Relaxed structures: P4/mbm YB4(001) on Fm-3m TaN(100)

1 cell of YB4(001) on 5 of TaN(100), with [010] along [01-3]; the film is strained by −2.2% and −2.2% in the plane and +0.7% along its normal. The learned potential PET-MAD placed the film on the substrate, for up to three pairs of terminations. DFT then relaxed up to 6 Å on each side of the interface, with the rest of the substrate held and the rest of the film rigid, and the same atoms of each slab alone.

The strained slab of P4/mbm YB4(001) alone (48 B and 12 Y atoms), relaxed in r2SCAN+rVV10:
60
Lattice="3.1032 6.2063 0 -6.2063 3.1032 0 0 0 24" pbc="T T F"
B -2.991 3.035 6.602
B 1.664 4.586 6.602
B -3.344 1.763 7.557
B -1.719 2.681 7.557
B -4.262 3.387 7.558
B 0.859 3.54 7.556
B -2.637 4.306 7.556
B 0.619 5.391 7.558
B 2.469 5.631 7.556
B -3.496 6.884 7.557
B -0.149 2.269 7.793
B -5.831 3.799 7.796
B -2.225 5.875 7.793
B -0.651 6.4 7.796
B -2.99 3.035 8.676
B 1.665 4.585 8.675
Y -1.591 0.915 9.563
Y -0.87 4.435 9.563
Y -4.39 5.154 9.564
Y -2.006 7.841 9.563
B -2.99 3.035 10.353
B 1.665 4.586 10.353
B -3.302 1.821 11.558
B -0.155 2.287 11.59
B -1.775 2.723 11.558
B -4.205 3.347 11.558
B 0.88 3.608 11.558
B -5.825 3.784 11.59
B -2.678 4.25 11.558
B 0.686 5.371 11.557
B 2.45 5.565 11.557
B -2.241 5.87 11.589
B -0.635 6.406 11.59
B -3.563 6.905 11.558
B -2.989 3.037 12.754
B 1.665 4.588 12.753
Y -1.582 0.919 13.587
Y -0.873 4.446 13.588
Y -4.402 5.151 13.589
Y -2.002 7.827 13.588
B -2.99 3.036 14.365
B 1.665 4.586 14.365
B -3.292 1.829 15.581
B -0.161 2.303 15.57
B -1.784 2.734 15.582
B -4.197 3.336 15.583
B 0.88 3.621 15.582
B -5.822 3.766 15.57
B -2.689 4.241 15.585
B 0.7 5.369 15.583
B 2.449 5.55 15.584
B -2.258 5.864 15.571
B -0.619 6.411 15.568
B -3.577 6.905 15.582
B -2.991 3.034 16.889
B 1.664 4.586 16.89
Y -1.606 0.914 17.414
Y -0.866 4.425 17.412
Y -4.384 5.159 17.413
Y -2.01 7.855 17.414

The interface (48 B, 30 N, 30 Ta and 12 Y atoms), relaxed in r2SCAN+rVV10:
120
Lattice="3.1032 6.2063 0 -6.2063 3.1032 0 0 0 38.4" pbc="T T F"
N -3.381 3.003 6.792
N -0.277 3.003 6.792
N -3.381 6.106 6.792
N -0.277 6.106 6.792
N 2.826 6.106 6.792
Ta -1.831 1.448 7.153
Ta -4.934 4.551 7.153
Ta -1.831 4.551 7.153
Ta 1.272 4.551 7.153
Ta -1.831 7.654 7.153
Ta -3.341 3.025 9.078
Ta -0.238 3.025 9.078
Ta -3.341 6.128 9.078
Ta -0.238 6.128 9.078
Ta 2.865 6.128 9.078
N -1.789 1.476 9.329
N -4.892 4.58 9.329
N -1.789 4.58 9.329
N 1.314 4.58 9.329
N -1.789 7.683 9.329
N -3.404 3.011 11.333
N -0.301 3.011 11.333
N -3.404 6.114 11.333
N -0.301 6.114 11.333
N 2.802 6.114 11.333
Ta -1.844 1.462 11.544
Ta -4.947 4.565 11.544
Ta -1.844 4.565 11.544
Ta 1.259 4.565 11.544
Ta -1.844 7.668 11.544
Ta -6.157 3.157 13.535
Ta -3.079 3.183 13.531
Ta 0.035 3.186 13.531
Ta -3.069 6.275 13.533
Ta 0.03 6.271 13.536
N -1.526 1.619 13.766
N -4.646 4.716 13.897
N -1.538 4.71 13.902
N 1.556 4.718 13.903
N -1.531 7.823 13.903
N -3.131 6.242 15.662
N -0.065 0.066 15.819
N -3.109 3.097 15.828
N -0.074 3.108 15.832
N -0.008 6.264 15.826
Ta -1.61 1.565 15.978
Ta 1.518 4.626 16.133
Ta -4.646 4.686 16.121
Ta -1.604 4.743 16.133
Ta -1.667 7.768 16.134
N -1.56 1.586 17.991
Ta 0.12 3.2 18.073
Ta -3.187 3.277 18.086
Ta -0.14 6.147 18.088
Ta -3.03 9.22 18.082
N -1.555 4.591 18.447
N 1.55 4.78 18.447
N -1.456 7.793 18.431
N -4.749 4.692 18.451
Ta -3.107 6.246 18.592
Y -1.622 4.121 20.788
Y -5.211 4.76 20.792
Y 1.629 5.255 20.783
Y -0.976 7.72 20.778
B -3.093 6.242 21.208
B -1.538 1.584 21.389
B -0.576 0.794 22.649
B -2.506 2.374 22.647
B -0.752 2.549 22.648
B -3.382 5.03 22.583
B -1.882 5.951 22.582
B -4.303 6.529 22.582
B 0.771 6.826 22.645
B -2.803 7.451 22.581
B -5.462 2.864 22.674
B -3.825 3.409 22.673
B 0.282 3.868 22.672
B -0.262 5.506 22.675
B -1.542 1.583 23.834
B -3.093 6.241 23.779
Y -1.668 4.132 24.612
Y -5.199 4.815 24.615
Y 1.689 5.242 24.612
Y -0.987 7.663 24.611
B -3.092 6.239 25.435
B -1.543 1.583 25.464
B -0.559 0.802 26.638
B -2.524 2.366 26.638
B -0.759 2.565 26.638
B -5.451 2.871 26.639
B -3.838 3.4 26.637
B 0.274 3.88 26.639
B -3.396 5.02 26.638
B -0.254 5.493 26.641
B -1.872 5.938 26.638
B -4.312 6.541 26.638
B 0.779 6.808 26.639
B -2.791 7.458 26.638
B -1.541 1.584 27.851
B -3.092 6.24 27.85
Y -1.731 4.107 28.655
Y -5.223 4.868 28.656
Y 1.742 5.264 28.653
Y -0.962 7.603 28.651
B -1.542 1.582 29.514
B -3.093 6.24 29.514
B -5.433 2.871 30.43
B -3.86 3.394 30.421
B 0.268 3.898 30.423
B -0.256 5.469 30.428
B -0.51 0.774 30.648
B -2.583 2.382 30.645
B -3.442 4.971 30.643
B -4.364 6.577 30.641
B 0.753 6.751 30.642
B -0.74 2.617 30.654
B -1.833 5.885 30.652
B -2.748 7.503 30.655
B -1.548 1.58 31.609
B -3.101 6.234 31.608

The strained slab of P4/mbm YB4(001) alone (48 B and 12 Y atoms), relaxed in r2SCAN+rVV10:
60
Lattice="3.1032 6.2063 0 -6.2063 3.1032 0 0 0 24" pbc="T T F"
Y 0.777 1.634 6.601
Y -1.922 3.994 6.6
Y 1.52 5.141 6.6
Y -1.178 7.501 6.601
B -1.752 1.464 7.126
B -3.304 6.118 7.126
B -0.787 0.675 8.417
B -2.717 2.253 8.418
B -0.963 2.429 8.417
B -4.038 3.288 8.415
B 0.072 3.75 8.415
B -3.602 4.908 8.417
B -0.473 5.384 8.416
B -2.093 5.82 8.417
B -4.514 6.417 8.417
B 0.562 6.705 8.417
B -3.005 7.329 8.417
B -2.569 8.95 8.416
B -1.752 1.464 9.623
B -3.304 6.119 9.623
Y 0.787 1.604 10.409
Y -1.892 4.004 10.409
Y 1.491 5.131 10.408
Y -1.188 7.53 10.408
B -1.752 1.463 11.258
B -3.303 6.119 11.258
B -0.769 0.682 12.443
B -2.734 2.247 12.443
B -0.969 2.445 12.443
B -4.048 3.28 12.442
B 0.064 3.761 12.444
B -3.606 4.9 12.443
B -0.464 5.374 12.446
B -2.083 5.818 12.443
B -4.522 6.421 12.443
B 0.569 6.688 12.444
B -3.001 7.338 12.443
B -2.558 8.957 12.444
B -1.751 1.464 13.655
B -3.302 6.12 13.655
Y 0.773 1.645 14.461
Y -1.941 3.987 14.46
Y 1.532 5.144 14.458
Y -1.172 7.483 14.456
B -1.752 1.462 15.319
B -3.303 6.12 15.319
B -4.07 3.275 16.226
B 0.058 3.778 16.228
B -0.466 5.35 16.233
B -2.539 8.958 16.235
B 1.633 3.354 16.446
B -3.652 4.851 16.448
B 0.543 6.632 16.447
B -0.72 0.655 16.453
B -2.793 2.262 16.451
B -0.95 2.498 16.459
B -2.043 5.766 16.457
B -2.958 7.383 16.461
B -1.758 1.461 17.414
B -3.311 6.114 17.414

The interface (48 B, 30 N, 30 Ta and 12 Y atoms), relaxed in r2SCAN+rVV10:
120
Lattice="3.1032 6.2063 0 -6.2063 3.1032 0 0 0 38.4" pbc="T T F"
N -3.381 3.003 6.633
N -0.277 3.003 6.633
N -3.381 6.106 6.633
N -0.277 6.106 6.633
N 2.826 6.106 6.633
Ta -1.831 1.448 6.994
Ta -4.934 4.551 6.994
Ta -1.831 4.551 6.994
Ta 1.272 4.551 6.994
Ta -1.831 7.654 6.994
Ta -3.341 3.025 8.919
Ta -0.238 3.025 8.919
Ta -3.341 6.128 8.919
Ta -0.238 6.128 8.919
Ta 2.865 6.128 8.919
N -1.789 1.476 9.17
N -4.892 4.58 9.17
N -1.789 4.58 9.17
N 1.314 4.58 9.17
N -1.789 7.683 9.17
N -3.404 3.011 11.174
N -0.301 3.011 11.174
N -3.404 6.114 11.174
N -0.301 6.114 11.174
N 2.802 6.114 11.174
Ta -1.844 1.462 11.385
Ta -4.947 4.565 11.385
Ta -1.844 4.565 11.385
Ta 1.259 4.565 11.385
Ta -1.844 7.668 11.385
Ta -0.004 0.092 13.383
Ta -3.102 3.22 13.366
Ta -0.004 3.223 13.359
Ta -3.102 6.326 13.375
Ta 0.006 6.315 13.358
N -1.567 1.656 13.688
N 1.53 4.742 13.734
N -4.678 4.76 13.682
N -1.57 4.764 13.691
N -1.557 7.86 13.727
N -0.108 3.13 15.634
N -3.141 3.249 15.644
N 2.994 6.25 15.642
N -0.053 6.289 15.605
N -3.157 6.237 15.693
Ta -1.681 1.596 15.891
Ta -4.792 4.703 15.889
Ta -1.532 4.734 15.932
Ta 1.419 4.721 15.941
Ta -1.603 7.822 15.913
Ta -3.275 2.975 17.805
Ta 0.07 3.207 17.843
Ta -3.27 6.507 17.848
N -1.563 1.588 18.049
Ta -6.051 3.277 18.028
N -1.77 4.633 18.042
N -4.518 4.812 18.113
Ta -0.247 6.17 18.106
N 1.481 4.887 18.267
N -1.673 7.797 18.295
Y -1.638 1.169 20.328
Y -2.734 4.607 20.26
B -5.408 4.151 20.72
B -0.579 5.946 20.694
B -4.565 5.331 21.919
B -0.058 2.038 21.994
B -4.356 3.542 21.977
B -0.914 4.712 21.977
B 0.573 5.57 21.995
B -1.843 6.262 21.958
B -0.36 7.137 22.005
B -2.994 2.557 22.093
B -1.394 3.09 22.101
B -6.087 3.323 22.059
B 2.175 5.145 22.124
B -3.486 6.617 22.052
B -5.289 4.36 23.17
B -0.644 5.921 23.171
Y -1.634 1.113 24.016
Y 0.764 3.789 24.022
Y -2.764 4.514 23.979
Y -2.073 8.015 24.044
B -5.289 4.372 24.815
B -0.649 5.913 24.815
B 0.122 0.277 26.011
B -0.078 2.042 26.01
B -3.005 2.547 26.012
B -1.392 3.075 26.01
B -4.319 3.581 26.011
B -0.949 4.695 26.011
B 2.192 5.169 26.013
B -4.519 5.344 26.011
B 0.574 5.614 26.01
B -1.865 6.216 26.01
B -3.485 6.659 26.011
B -0.344 7.133 26.01
B -5.301 4.362 27.213
B -0.646 5.914 27.213
Y -1.63 1.105 28.054
Y 0.733 3.788 28.08
Y -2.766 4.514 28.057
Y -2.031 8.038 28.076
B -5.302 4.36 28.839
B -0.646 5.914 28.839
B -3.004 2.541 29.938
B -1.392 3.077 29.933
B -0.997 4.707 30.049
B 2.191 5.156 30.005
B -1.863 6.207 30.049
B -3.485 6.665 30.002
B 0.107 0.293 30.051
B -0.099 2.012 30.05
B -4.3 3.605 30.051
B -4.505 5.324 30.05
B 0.569 5.618 30.051
B -0.299 7.118 30.053
B -5.303 4.362 31.303
B -0.65 5.911 31.305
Y 0.647 3.76 31.789
Y -1.946 8.067 31.79

The strained slab of P4/mbm YB4(001) alone (48 B and 12 Y atoms), relaxed in r2SCAN+rVV10:
60
Lattice="3.1032 6.2063 0 -6.2063 3.1032 0 0 0 25.6" pbc="T T F"
Y -3.033 4.569 7.032
Y 1.299 7.09 7.033
B -5.522 4.278 7.503
B -0.868 5.83 7.503
B -0.07 0.171 8.77
B -0.276 1.969 8.768
B -3.213 2.462 8.801
B -1.624 2.991 8.801
B -4.562 3.484 8.768
B -1.159 4.618 8.768
B -4.768 5.281 8.769
B 0.337 5.479 8.769
B -2.072 6.18 8.769
B -0.575 7.041 8.768
B 1.961 5.102 8.873
B -3.695 6.557 8.873
B -5.522 4.278 9.966
B -0.867 5.83 9.966
Y -1.85 1.02 10.777
Y 0.55 3.716 10.819
Y -2.987 4.433 10.777
Y -2.284 7.943 10.819
B -5.522 4.278 11.607
B -0.866 5.83 11.607
B -0.098 0.193 12.801
B -0.298 1.957 12.8
B -3.225 2.462 12.801
B -1.612 2.991 12.799
B -4.539 3.496 12.8
B -1.17 4.611 12.8
B 1.972 5.085 12.803
B -4.739 5.259 12.8
B 0.354 5.529 12.8
B -2.086 6.132 12.8
B -3.706 6.575 12.801
B -0.565 7.049 12.8
B -5.522 4.278 14.003
B -0.866 5.83 14.003
Y -1.851 1.021 14.844
Y -2.987 4.429 14.847
Y 0.513 3.704 14.869
Y -2.251 7.954 14.866
B -5.523 4.276 15.629
B -0.866 5.83 15.629
B -3.225 2.456 16.728
B -1.612 2.993 16.723
B -0.114 0.209 16.841
B -0.319 1.928 16.84
B -4.521 3.52 16.841
B -1.217 4.622 16.839
B 1.971 5.072 16.795
B -4.726 5.24 16.84
B 0.348 5.534 16.841
B -2.083 6.122 16.839
B -3.705 6.581 16.791
B -0.52 7.034 16.842
B -5.523 4.278 18.093
B -0.871 5.827 18.094
Y 0.426 3.675 18.579
Y -2.166 7.983 18.58
